Relaxed structures from a DFT study of an O vacancy near the interface of HfO2/SiO2 on Si(001)

They can include metastable forms and reference structures, such as a clean host or a free molecule. Learned potentials proposed many of the starting structures, and made any amorphous part.

A periodic cell (H8Hf66O259Si244), relaxed in HSE06:
577
Lattice="10.8885 10.8885 0 -10.8885 10.8885 0 1.0762 -0.3654 37.9438" pbc="T T T"
O -2.561 8.107 0.212
O -8.029 13.61 0.156
O 2.86 13.61 0.155
O -2.562 18.996 0.21
Si -1.42 9.261 0.267
Si -6.852 14.733 0.29
Si 4.037 14.733 0.288
Si -1.419 20.149 0.263
Si 1.6 1.724 0.42
Si 2.012 7.051 0.376
Si -6.778 9.385 0.428
Si 4.111 9.387 0.429
Si 1.602 12.612 0.42
Si 2.012 17.937 0.37
Si -3.681 6.969 0.498
Si -3.68 17.857 0.496
Si -1.706 3.568 0.62
Si -3.377 12.679 0.578
Si 7.511 12.679 0.579
Si -1.707 14.457 0.619
Si 0.249 8.143 1.548
Si 0.25 19.03 1.544
Si -8.056 10.938 1.622
Si 2.833 10.939 1.623
Si 3.03 5.456 1.717
Si -5.249 8.189 1.747
Si 5.64 8.188 1.747
Si -2.403 10.899 1.716
Si 8.487 10.898 1.714
Si -5.212 13.663 1.661
Si 5.676 13.664 1.661
Si 3.03 16.344 1.715
Si -2.574 5.381 1.802
Si -2.574 16.269 1.801
Si 0.106 2.757 1.855
Si 0.106 13.645 1.854
Si -1.097 6.789 2.994
Si -9.357 9.529 2.995
Si 1.532 9.53 2.997
Si -3.851 9.567 3.046
Si 7.038 9.567 3.045
Si -6.614 12.262 2.978
Si 4.275 12.263 2.978
Si -1.097 17.678 2.993
Si 1.564 4.154 3.066
Si -6.544 6.796 3.123
Si 4.346 6.796 3.124
Si 1.564 15.043 3.064
Si -1.101 1.287 3.189
Si -3.961 4.104 3.157
Si -1.101 12.176 3.189
Si -3.961 14.992 3.156
Si -2.537 2.703 4.431
Si 0.216 5.484 4.436
Si -7.974 8.186 4.38
Si -2.48 8.16 4.366
Si 2.915 8.186 4.381
Si -5.256 10.911 4.38
Si 5.633 10.911 4.38
Si -7.957 13.624 4.374
Si -2.537 13.592 4.431
Si 2.931 13.624 4.374
Si 0.216 16.372 4.435
Si -2.48 19.048 4.365
Si -5.244 5.463 4.532
Si -10.629 10.831 4.491
Si 0.259 10.832 4.492
Si -5.243 16.351 4.532
Si -1.154 4.087 5.765
Si 4.254 4.077 5.797
Si -3.829 6.831 5.797
Si 1.57 6.841 5.773
Si -6.601 9.539 5.754
Si -1.15 9.493 5.789
Si 4.288 9.539 5.754
Si -3.905 12.248 5.773
Si 6.984 12.248 5.773
Si -9.28 12.255 5.78
Si 1.608 12.256 5.781
Si -1.154 14.976 5.766
Si 4.253 14.966 5.797
Si -3.829 17.72 5.797
Si 1.57 17.729 5.773
Si -1.15 20.381 5.789
Si 0.215 2.724 7.123
Si 2.912 5.469 7.127
Si -5.226 8.187 7.129
Si 5.663 8.187 7.129
Si -2.524 10.882 7.105
Si 8.365 10.881 7.104
Si -5.249 13.614 7.132
Si 0.214 13.613 7.123
Si 5.638 13.614 7.131
Si 2.911 16.357 7.127
Si -2.495 5.444 7.155
Si 0.208 8.154 7.157
Si -7.935 10.902 7.152
Si 2.953 10.902 7.152
Si -2.494 16.333 7.156
Si 0.208 19.042 7.157
Si -1.171 1.358 8.464
Si -3.889 4.078 8.487
Si 1.561 4.111 8.479
Si -6.593 6.806 8.48
Si -1.144 6.803 8.526
Si 4.296 6.807 8.481
Si -9.316 9.525 8.488
Si -3.86 9.544 8.491
Si 1.572 9.526 8.488
Si 7.028 9.543 8.492
Si -1.172 12.247 8.465
Si -6.574 12.264 8.515
Si 4.315 12.264 8.514
Si -3.888 14.967 8.488
Si 1.561 15 8.48
Si -1.144 17.691 8.527
Si 2.953 2.781 9.826
Si -5.241 5.442 9.85
Si -7.936 8.177 9.848
Si 2.953 8.178 9.847
Si 0.169 10.865 9.818
Si 11.058 10.865 9.817
Si -2.539 13.592 9.844
Si 8.348 13.591 9.842
Si 2.953 13.669 9.826
Si 0.211 5.438 9.874
Si 5.648 5.443 9.851
Si -2.522 8.174 9.866
Si 8.367 8.174 9.867
Si -5.194 10.908 9.859
Si 5.694 10.909 9.859
Si 0.21 16.326 9.876
Si 1.561 1.375 11.06
Si 1.561 12.264 11.061
Si -1.203 4.08 11.181
Si -3.901 6.813 11.205
Si 1.585 6.817 11.205
Si 6.987 6.814 11.207
Si -6.533 9.53 11.186
Si 4.355 9.531 11.186
Si -1.203 14.969 11.185
Si 1.586 17.705 11.206
Si 4.315 4.103 11.259
Si -1.183 9.535 11.252
Si 9.706 9.535 11.252
Si -3.862 12.244 11.275
Si 7.027 12.243 11.275
Si 4.315 14.991 11.258
Si 0.172 2.65 12.419
Si -7.921 10.97 12.387
Si 2.966 10.97 12.389
Si 0.174 13.539 12.421
Si -2.551 5.459 12.555
Si 2.964 5.515 12.594
Si -5.207 8.176 12.62
Si 0.219 8.169 12.564
Si 5.681 8.179 12.62
Si -5.213 13.616 12.645
Si 5.675 13.615 12.644
Si -2.552 16.349 12.559
Si 2.965 16.401 12.595
Si 0.219 19.058 12.564
Si -2.558 10.846 12.684
Si 8.331 10.846 12.684
Si 1.528 4.04 13.69
Si -9.221 9.602 13.728
Si 1.666 9.6 13.73
Si 1.53 14.928 13.696
Si -1.161 6.811 13.912
Si -6.611 12.2 13.914
Si -1.104 12.207 13.913
Si 4.276 12.201 13.915
Si 9.785 12.208 13.913
Si -1.16 17.703 13.915
Si -6.636 6.919 14.036
Si 4.251 6.923 14.035
Si -3.879 15.011 14.009
Si 7.012 15.01 14.004
Si -3.885 9.475 14.136
Si 7.005 9.476 14.137
Si 2.619 2.517 15.05
Si 0.041 5.175 15.049
Si 0.562 0.182 15.146
Si 0.559 11.068 15.148
Si 2.618 13.403 15.056
Si 0.042 16.066 15.051
Si -2.169 2.965 15.17
Si -7.609 8.775 15.202
Si 3.28 8.779 15.204
Si -5.791 10.4 15.214
Si 5.099 10.402 15.214
Si -2.167 13.855 15.169
Si -5.034 5.761 15.299
Si 5.852 5.769 15.3
Si -2.65 7.84 15.449
Si 8.241 7.843 15.452
O 1.562 1.393 15.584
O -1.052 4.079 15.648
O 1.56 12.278 15.584
O -1.052 14.97 15.648
O -3.829 6.761 15.755
O 7.062 6.763 15.753
H 0.826 5.8 16.135
H 0.824 16.689 16.14
O 3.04 3.331 16.39
O 3.037 14.205 16.404
O -2.724 13.089 16.499
O 8.155 13.091 16.499
O 0.322 21.138 16.547
O 0.32 10.25 16.55
H -5.512 10.826 16.615
H 5.378 10.828 16.615
O 5.116 5.409 16.707
O 2.503 8.668 16.676
O 5.124 16.271 16.704
O 2.498 19.545 16.671
O -1.974 8.099 16.931
O -1.976 18.99 16.937
Si 1.292 9.369 17.523
Si 1.294 20.256 17.518
Si 2.575 3.393 17.937
Si 2.572 14.275 17.95
O -4.425 14.443 17.887
O 6.459 14.422 17.919
O -0.858 5.924 17.974
Si -3.038 13.617 17.994
Si 7.852 13.604 18.002
O -0.855 16.82 17.984
O 1.058 3.996 18.062
Si 5.304 4.653 18.112
O 1.056 14.882 18.071
Si 5.303 15.531 18.117
Si -1.096 7.514 18.175
O 0.346 8.246 18.198
Si -1.097 18.409 18.182
O 0.342 19.145 18.204
O -1.675 3.484 18.476
O -1.679 14.383 18.477
O 3.814 4.217 18.612
Si -0.399 4.505 18.629
O -8.239 12.802 18.553
O 2.646 12.799 18.579
O 3.812 15.102 18.618
Si -0.399 15.398 18.636
O -8.915 10.268 18.677
O 1.96 10.268 18.69
O -3.439 12.404 18.956
O 7.47 12.377 18.956
O -4.964 5.578 19.284
O 5.929 5.575 19.288
Si -8.836 11.659 19.506
Si 2.049 11.653 19.529
O -1.863 7.762 19.609
O -1.866 18.66 19.616
O 0.542 1.257 19.871
O 0.547 12.149 19.907
O -4.244 10.093 19.968
O 6.637 10.08 19.988
O -0.186 4.745 20.2
Si -3.376 11.45 20.243
O -0.189 15.636 20.208
Si 7.519 11.433 20.252
O -1.785 11.152 20.437
O 9.11 11.135 20.456
Si -4.519 5.203 20.797
Si -4.526 16.094 20.805
O -7.972 11.505 20.855
O 2.915 11.484 20.876
Si -0.511 1.031 21.047
O -3.082 4.541 21.07
Si -0.53 11.927 21.062
O -3.084 15.449 21.092
Si -1.671 8.001 21.206
Si -1.705 18.894 21.215
Hf -4.888 8.811 21.298
Hf 5.959 8.81 21.315
O -5.626 15.065 21.437
O 5.264 15.073 21.437
O -4.512 6.677 21.494
O 6.338 6.677 21.505
O -0.48 8.93 21.578
O -3.832 12.117 21.632
O 7.059 12.107 21.636
O -0.55 19.849 21.628
O 3.241 5.788 21.7
O 3.233 16.668 21.674
Hf -1.193 4.471 21.809
Hf -1.188 15.368 21.822
O -0.869 2.418 21.88
O -6.737 8.247 21.866
O 4.097 8.258 21.9
O -0.876 13.32 21.892
O -3.018 8.578 22.018
O 7.829 8.568 22.025
O -1.573 6.584 22.052
O -1.587 17.48 22.059
O 1.555 18.624 22.144
O 2.838 3.179 22.179
Si 3.881 4.392 22.209
O 2.847 14.054 22.184
Si 3.877 15.281 22.201
O 0.158 0.297 22.33
O 1.503 7.635 22.343
Si 3.004 7.196 22.439
O 0.08 11.171 22.358
Si 3.013 18.103 22.365
O -5.476 10.276 22.575
O 5.38 10.288 22.587
Hf -7.763 11.948 22.767
Hf 3.13 11.935 22.787
O 0.361 4.789 23.138
O 0.378 15.709 23.145
Hf 0.695 20.146 23.129
Hf 0.67 9.254 23.16
Hf -3.306 6.654 23.312
O -8.294 9.984 23.278
O 2.559 9.971 23.306
Hf -3.319 17.545 23.32
Hf -4.321 11.759 23.521
Hf 6.572 11.761 23.527
O -6.011 12.845 23.568
O 4.886 12.852 23.578
O 1.582 1.843 23.721
O 1.565 12.719 23.708
O -4.429 5.034 23.817
O -4.427 15.924 23.833
Hf -0.452 1.574 23.942
O 3.842 4.617 23.863
O -2.049 4.91 23.928
O 3.832 15.515 23.855
O -2.042 15.772 23.944
O -5.011 7.635 24.03
O 5.886 7.642 24.043
Hf -0.47 12.449 23.959
O -2.496 12.892 24.004
O 8.404 12.909 23.995
O 3.346 18.128 24.038
O 3.391 7.23 24.093
Hf -6.448 9.217 24.123
Hf 4.437 9.222 24.149
Hf 1.833 3.859 24.168
Hf 1.833 14.733 24.172
Hf -0.454 6.097 24.687
O -0.252 10.627 24.744
O 10.636 10.645 24.732
Hf -0.469 16.939 24.726
O 0.568 18.738 24.659
O -2.156 7.483 24.761
O -2.166 18.344 24.78
O -4.675 10.178 24.892
O 6.225 10.18 24.894
Hf 5.042 5.944 25.003
Hf -3.398 14.518 25.018
Hf 7.503 14.532 25.005
Hf 5.041 16.837 24.982
O -7.182 11.243 25.072
O 3.715 11.238 25.064
O 0.122 3.088 25.266
O 0.113 13.972 25.262
O 1.388 5.594 25.362
O 1.374 16.393 25.447
O -4.33 12.59 25.523
O 6.577 12.593 25.525
Hf -6.365 13.102 25.703
Hf 4.541 13.11 25.703
O 2.702 3.047 25.895
O 2.709 13.905 25.885
O -5.307 14.917 25.941
O 5.588 14.926 25.931
O -7.181 8.793 26.023
Hf 2.154 18.223 26.006
Hf 2.184 7.351 26.056
O 3.733 8.806 26.058
O -4.182 6.298 26.316
O 6.695 6.292 26.336
O 3.756 6.033 26.531
O -2.285 9.785 26.515
O 8.615 9.786 26.518
O 3.755 16.935 26.503
O -1.054 6.06 26.575
O -1.102 16.901 26.603
Hf -2.573 7.607 26.765
Hf 8.304 7.598 26.782
Hf -0.36 10.423 26.788
Hf 10.532 10.451 26.786
Hf -4.067 10.664 26.751
Hf 6.835 10.665 26.754
O 1.462 0.79 26.861
O -2.896 3.784 26.902
O 1.289 9.126 26.874
Hf -7.866 10.487 26.913
Hf 3.028 10.503 26.922
O 1.454 11.671 26.857
O -2.905 14.659 26.911
O 1.281 20.027 26.871
O -0.956 1.477 27.05
O -0.962 12.348 27.042
Hf 0.939 2.725 27.164
Hf 0.935 13.61 27.161
O -6.205 11.816 27.349
O 4.69 11.818 27.345
O -4.387 8.849 27.561
O 6.516 8.845 27.565
Hf -4.374 4.944 27.884
Hf -4.377 15.824 27.902
O -0.919 7.97 28.033
O -0.913 18.834 28.02
O 1.935 6.903 28.09
O 1.941 17.804 28.062
O -0.5 3.942 28.192
O -3.634 12.045 28.18
O 7.261 12.055 28.177
O -0.504 14.813 28.2
O 2.24 3.798 28.331
O 2.242 14.689 28.314
Hf -2.017 13.395 28.376
Hf 8.873 13.414 28.378
Hf 3.389 5.474 28.513
O -2.846 6.191 28.521
O -5.983 14.595 28.483
O 4.911 14.593 28.461
Hf 3.381 16.373 28.487
O -2.86 17.076 28.547
Hf -0.915 5.886 28.731
Hf -0.929 16.759 28.744
O -5.666 6.419 28.839
O 5.223 6.417 28.857
O -8.114 9.73 28.875
O 2.769 9.742 28.881
O -0.256 10.348 28.871
O 10.622 10.341 28.865
Hf 0.832 8.53 28.989
Hf 0.832 19.413 28.973
Hf -5.297 12.785 29.204
Hf 5.597 12.797 29.198
O 0.915 1.884 29.363
Hf -5.118 8.355 29.39
Hf 5.774 8.355 29.393
O 0.924 12.774 29.358
O -3.591 14.366 29.409
O 7.297 14.379 29.405
O 5.407 10.505 29.643
O -5.486 10.506 29.651
O -7.162 12.412 29.902
O 3.733 12.418 29.897
O 0.172 6.953 30.116
O 0.179 17.837 30.109
Hf 2.35 2.981 30.214
Hf 2.357 13.878 30.2
O -1.621 12.77 30.264
O 9.262 12.774 30.262
O 2.895 5.113 30.391
O -3.511 8.225 30.378
O 7.382 8.235 30.38
O 2.898 16.009 30.372
Hf -7.281 10.383 30.526
Hf 3.617 10.389 30.527
Hf 0.006 11.391 30.584
Hf 10.887 11.386 30.58
O -1.343 4.655 30.763
O -1.344 15.544 30.764
O -6.468 8.502 30.899
O 4.421 8.505 30.9
O 0.899 9.372 30.892
O 0.902 20.26 30.88
O -5.036 13.394 31.247
O 5.857 13.398 31.242
Hf -2.96 14.142 31.397
Hf 7.929 14.145 31.397
O 1.941 0.861 31.605
O 1.946 11.749 31.604
O 1.064 3.697 31.676
O 1.069 14.589 31.665
Si -3.172 8.421 31.943
Si 7.719 8.422 31.946
Si -0.304 4.506 31.978
Si -0.3 15.394 31.976
O 3.51 3.396 32.073
O -3.811 4.935 32.094
Hf 0.273 7.875 32.147
O 3.516 14.291 32.06
O -3.812 15.82 32.094
Hf 0.278 18.764 32.139
O -1.714 7.858 32.201
O -1.71 18.748 32.197
O 2.404 7.224 32.261
O -3.417 9.966 32.322
O 7.47 9.964 32.331
O -1.005 11 32.279
O 9.88 10.999 32.275
O 2.407 18.115 32.256
Hf 2.519 5.197 32.469
Si -6.059 13.492 32.517
Si 4.832 13.497 32.511
Hf 2.524 16.09 32.458
O 0.357 5.824 32.62
O -3.067 12.609 32.632
O 7.82 12.611 32.632
O 0.361 16.713 32.615
O -7.682 9.85 32.698
O 3.213 9.852 32.7
O -4.375 7.603 32.764
O 6.517 7.599 32.761
Si -2.473 11.15 32.928
Si 8.415 11.151 32.929
O -6.64 12.012 32.877
O 4.25 12.017 32.871
O 4.739 5.966 32.955
Hf -6.825 7.968 32.961
Hf 4.061 7.966 32.962
Si -8.15 11.372 32.994
Si 2.741 11.373 32.993
O 4.739 16.855 32.951
O -1.106 3.603 33.095
Si -4.502 5.954 33.102
Si 6.387 5.952 33.102
O -1.099 14.489 33.093
O 0.296 8.72 33.94
O -5.458 14.195 33.857
O 5.43 14.198 33.854
O 0.298 19.606 33.934
O 1.92 0.789 34.314
O 1.923 11.678 34.313
O 2.446 5.223 34.428
O 2.448 16.111 34.417
O -3.696 5.852 34.516
O -3.695 16.738 34.516
O -2.621 10.966 34.55
O 8.271 10.97 34.552
Si -0.896 3.443 34.752
O 3.424 7.637 34.82
Si -0.894 14.329 34.75
O 3.424 18.524 34.817
O 0.627 2.886 35.101
O 0.629 13.774 35.102
O 3.489 2.525 35.343
O -1.256 4.912 35.307
O -1.623 7.462 35.258
O -2.085 13.396 35.269
O 3.49 13.415 35.341
O 8.801 13.399 35.273
O -1.255 15.798 35.305
O -1.622 18.349 35.254
Si 2.453 6.475 35.445
Si -0.132 8.141 35.373
Si -5.776 13.676 35.384
Si 5.114 13.677 35.381
Si 2.454 17.36 35.438
Si -0.13 19.027 35.367
Si 1.958 1.95 35.456
Si -2.403 6.063 35.487
O -4.681 12.46 35.524
O 6.207 12.461 35.52
Si 1.96 12.838 35.455
Si -2.401 16.95 35.486
Si -3.069 12.136 35.567
Si 7.819 12.138 35.568
O 0.947 6.997 35.735
O 0.947 17.882 35.729
O -0.085 9.217 36.618
O -5.453 14.677 36.631
O 5.436 14.677 36.63
O -0.083 20.103 36.613
O 1.874 1.25 36.913
O 2.876 5.908 36.908
O 1.876 12.137 36.913
O 2.876 16.794 36.903
O -3.029 6.002 36.983
O -3.027 16.89 36.981
O -2.735 11.68 37.07
O 8.15 11.682 37.071
H -0.153 3.627 37.233
H -5.055 9.593 37.161
H 5.833 9.594 37.162
H -0.154 14.514 37.232
O -6.787 7.891 37.899
O 4.101 7.893 37.903
